Relaxed surfaces of BaCdO2 (Pnma)

Miller indices refer to the conventional cell with roughly a = 6.2 Å, b = 3.7 Å, c = 11.9 Å. A slab's termination, or an adsorbate's site, needn't be the most stable one. Unless it was free, the lattice is the bulk crystal's, which may come from another functional.

A (011) slab (12 Ba, 12 Cd and 24 O atoms), relaxed in r2SCAN:
48
Lattice="6.1619 0 0 0 12.5184 0 0 0 26.3334" pbc="T T F"
O 1.421 4.216 8.23
O 1.66 10.475 8.23
Cd 0.234 5.774 8.603
Cd 2.847 12.033 8.603
O 4.434 0.706 9.059
O 4.809 6.965 9.059
Ba 0.461 2.18 9.282
Ba 2.62 8.439 9.282
Ba 3.367 4.723 9.815
Ba 5.876 10.982 9.815
O 1.635 0.104 10.576
O 1.446 6.363 10.576
Cd 3.598 1.434 11.023
Cd 5.645 7.693 11.023
O 5.172 3.149 11.225
O 4.071 9.409 11.225
O 2.077 3.056 11.419
O 1.004 9.315 11.419
Cd 0.481 4.742 11.857
Cd 2.6 11.002 11.857
O 4.814 6.168 12.436
O 4.429 12.428 12.436
Ba 0.573 1.312 12.856
Ba 2.508 7.571 12.856
Ba 3.654 3.871 13.478
Ba 5.589 10.13 13.478
O 1.348 5.274 13.897
O 1.733 11.533 13.897
Cd 3.562 0.441 14.477
Cd 5.681 6.7 14.477
O 5.158 2.127 14.914
O 4.085 8.386 14.914
O 2.091 2.034 15.108
O 0.99 8.293 15.108
Cd 0.517 3.749 15.311
Cd 2.564 10.009 15.311
O 4.716 5.079 15.757
O 4.527 11.338 15.757
Ba 0.286 0.46 16.518
Ba 2.795 6.719 16.518
Ba 3.542 3.003 17.052
Ba 5.701 9.262 17.052
O 1.353 4.477 17.275
O 1.728 10.736 17.275
Cd 5.928 5.668 17.731
Cd 3.315 11.928 17.731
O 4.502 0.967 18.103
O 4.741 7.226 18.103

A (011) slab (12 Ba, 12 Cd and 24 O atoms), relaxed in r2SCAN with the first 16 atoms held:
48
Lattice="6.1619 0 0 0 12.5184 0 0 0 25.5729" pbc="T T F"
Ba 3.711 3.821 11.409
Ba 5.532 10.08 11.409
O 1.35 5.246 11.846
O 1.731 11.505 11.846
Cd 3.651 0.416 12.284
Cd 5.592 6.675 12.284
O 2.185 2.043 12.783
O 5.266 2.064 12.79
O 0.896 8.302 12.783
O 3.977 8.323 12.79
Cd 0.57 3.691 13.289
Cd 2.511 9.95 13.289
O 4.812 5.12 13.727
O 4.431 11.38 13.727
Ba 0.63 0.286 14.164
Ba 2.451 6.545 14.164
Ba 3.38 4.915 8.052
Ba 5.863 11.174 8.052
O 1.843 0.091 8.472
O 1.238 6.35 8.472
Cd 3.437 1.504 8.872
Cd 5.806 7.763 8.872
O 4.942 3.07 9.141
O 4.301 9.329 9.141
O 2.082 3.291 9.365
O 0.999 9.55 9.365
Cd 0.415 4.718 9.733
Cd 2.666 10.977 9.733
O 4.723 6.108 10.129
O 4.52 12.367 10.129
Ba 0.556 1.431 10.551
Ba 2.525 7.69 10.551
Ba 3.637 2.676 15.022
Ba 5.606 8.935 15.022
O 1.439 4.258 15.444
O 1.642 10.517 15.444
Cd 5.747 5.648 15.84
Cd 3.496 11.907 15.84
O 5.163 0.816 16.208
O 4.08 7.075 16.208
O 1.861 1.037 16.432
O 1.22 7.296 16.432
Cd 0.356 2.603 16.701
Cd 2.725 8.862 16.701
O 4.924 4.016 17.101
O 4.319 10.275 17.101
Ba 2.782 5.451 17.521
Ba 0.299 11.711 17.521

A (102) slab (12 Ba, 12 Cd and 24 O atoms), relaxed in r2SCAN:
48
Lattice="3.6704 0 0 0 17.1789 0 0 0 27.7109" pbc="T T F"
Ba 2.753 0.763 8.039
O 0.918 2.652 8.056
Ba 2.753 4.785 8.294
O 0.918 15.797 8.517
Cd 2.753 14.406 8.768
O 2.753 7.667 8.87
O 2.753 12.2 9.032
Cd 2.753 9.991 9.094
Cd 0.918 7.445 10.042
O 0.918 4.927 10.059
Cd 0.918 2.666 10.392
O 0.918 9.759 10.467
O 2.753 1.348 10.562
Ba 0.918 12.42 10.881
O 2.753 14.461 11.097
Ba 0.918 16.393 11.254
Ba 2.753 5.205 12.181
O 0.918 7.089 12.328
Ba 2.753 9.18 12.504
O 0.918 3.047 12.749
Cd 2.753 1.729 13.03
O 2.753 11.87 13.108
O 2.753 16.7 13.216
Cd 2.753 14.28 13.328
Cd 0.918 11.74 14.383
O 0.918 9.32 14.495
O 0.918 14.149 14.603
Cd 0.918 7.112 14.681
O 2.753 5.794 14.962
Ba 0.918 16.84 15.207
O 2.753 1.751 15.383
Ba 0.918 3.636 15.53
Ba 2.753 9.627 16.457
O 0.918 11.558 16.614
Ba 2.753 13.6 16.83
O 0.918 7.493 17.149
O 2.753 16.261 17.244
Cd 2.753 6.174 17.319
Cd 2.753 1.396 17.669
O 2.753 3.913 17.652
Cd 0.918 16.029 18.617
O 0.918 13.82 18.679
O 0.918 1.174 18.841
Cd 0.918 11.614 18.943
O 2.753 10.223 19.194
Ba 0.918 4.056 19.417
O 2.753 6.189 19.655
Ba 0.918 8.078 19.672

A (014) slab (20 Ba, 20 Cd and 40 O atoms), relaxed in r2SCAN with the first 32 atoms held:
80
Lattice="6.1619 0 0 0 18.9416 0 0 0 28.8909" pbc="T T F"
O 1.731 0.575 12.539
Ba 3.711 7.682 12.544
Cd 5.592 12.413 12.538
O 2.185 5.44 12.698
O 5.266 5.453 12.714
Ba 0.63 3.211 12.869
O 4.812 10.318 12.873
Cd 2.511 17.422 12.874
Cd 3.651 1.52 13.698
O 1.35 8.623 13.698
Ba 5.532 15.73 13.703
O 0.896 13.488 13.857
O 3.977 13.502 13.874
Cd 0.57 6.529 14.034
Ba 2.451 11.26 14.028
O 4.431 18.367 14.033
Ba 3.711 4.837 14.863
Cd 5.592 9.568 14.857
O 1.731 16.672 14.858
O 2.185 2.595 15.017
O 5.266 2.609 15.034
Ba 0.63 0.367 15.188
O 4.812 7.473 15.192
Cd 2.511 14.577 15.193
O 1.35 5.778 16.018
Ba 5.532 12.885 16.022
Cd 3.651 17.616 16.017
O 0.896 10.643 16.176
O 3.977 10.657 16.193
Ba 2.451 8.415 16.347
Cd 0.57 3.684 16.353
O 4.431 15.522 16.352
Cd 5.531 18.012 8.318
O 4.736 16.137 8.37
O 0.834 0.262 9.17
Ba 5.526 2.562 9.16
Ba 2.489 17.081 9.337
O 3.999 0.273 9.414
O 4.588 5.059 9.45
Cd 3.863 7.014 9.405
O 2.345 8.173 10.243
Cd 5.342 15.152 10.224
Ba 3.792 10.571 10.282
O 1.496 3.362 10.351
Cd 2.458 1.409 10.466
Ba 0.687 6.064 10.54
O 5.305 8.305 10.499
O 4.696 13.134 10.675
O 0.83 16.197 11.311
Cd 3.606 4.345 11.375
O 1.671 11.336 11.486
Ba 5.528 18.583 11.494
Cd 0.664 9.404 11.622
O 3.884 16.38 11.568
O 4.445 2.279 11.684
Ba 2.398 13.987 11.699
Ba 3.763 2.11 17.192
O 1.717 13.818 17.206
Cd 5.498 6.693 17.269
O 2.277 18.658 17.323
O 4.491 4.761 17.405
Ba 0.634 16.456 17.397
Cd 2.556 11.752 17.516
O 5.332 18.842 17.58
O 1.465 2.962 18.216
O 0.857 7.792 18.392
Ba 5.475 10.033 18.351
Cd 3.704 14.687 18.425
O 4.666 12.734 18.54
Ba 2.37 5.526 18.609
O 3.817 7.923 18.648
Cd 0.82 0.945 18.667
O 1.574 11.038 19.441
Cd 2.299 9.083 19.486
O 2.163 15.824 19.477
Ba 3.673 17.957 19.554
Ba 0.636 13.534 19.731
O 5.328 15.834 19.721
O 1.426 18.902 20.521
Cd 0.631 17.026 20.573

A (101) slab (16 Ba, 16 Cd and 32 O atoms), relaxed in r2SCAN:
64
Lattice="7.3407 0 0 0 13.4613 0 0 0 27.1982" pbc="T T F"
Ba 4.782 5.979 8.122
Ba 2.717 2.222 8.564
O 3.056 7.614 8.815
O 6.291 7.723 8.79
Ba 0.976 9.255 9.406
Ba 4.615 9.524 9.559
O 2.764 11.652 9.581
O 6.424 11.65 9.683
O 2.815 4.402 9.759
O 6.312 4.675 9.855
Cd 0.924 12.792 9.896
Cd 4.596 12.837 9.926
O 1.067 1.489 10.112
O 4.406 1.506 10.143
Cd 0.846 4.052 10.784
Cd 2.758 6.703 10.759
Cd 6.44 6.792 10.827
Cd 4.615 3.926 10.948
O 6.472 9.031 11.502
O 2.722 9.064 11.487
O 0.955 6.182 11.967
O 4.564 6.177 12.029
Ba 6.434 1.258 12.08
Cd 2.755 11.17 12.076
Cd 6.438 11.176 12.062
Ba 2.738 1.21 12.248
O 0.932 12.483 12.242
O 4.584 12.464 12.275
O 0.884 3.081 12.837
O 4.603 3.024 12.933
Ba 0.938 8.538 13.437
Ba 4.585 8.527 13.428
Ba 2.732 4.923 13.761
Ba 6.426 4.934 13.771
O 6.408 10.437 14.266
O 2.787 10.38 14.361
O 6.427 0.998 14.923
Ba 0.932 12.252 14.95
O 2.738 0.978 14.956
Cd 0.915 2.291 15.122
Cd 4.573 2.286 15.136
Ba 4.577 12.203 15.118
O 2.716 7.279 15.231
O 6.447 7.284 15.169
O 0.948 4.398 15.711
O 4.539 4.43 15.696
Cd 6.396 9.535 16.25
Cd 4.571 6.669 16.371
Cd 0.912 6.758 16.439
Cd 2.824 9.409 16.415
O 2.603 11.972 17.087
O 6.605 11.955 17.055
Cd 6.415 0.625 17.272
Cd 2.747 0.67 17.302
O 4.699 8.786 17.343
O 0.855 9.059 17.439
O 4.587 1.811 17.515
O 0.906 1.81 17.618
Ba 6.397 3.937 17.639
Ba 2.695 4.206 17.793
O 4.72 5.738 18.408
O 0.614 5.847 18.383
Ba 0.953 11.239 18.634
Ba 6.229 7.482 19.076
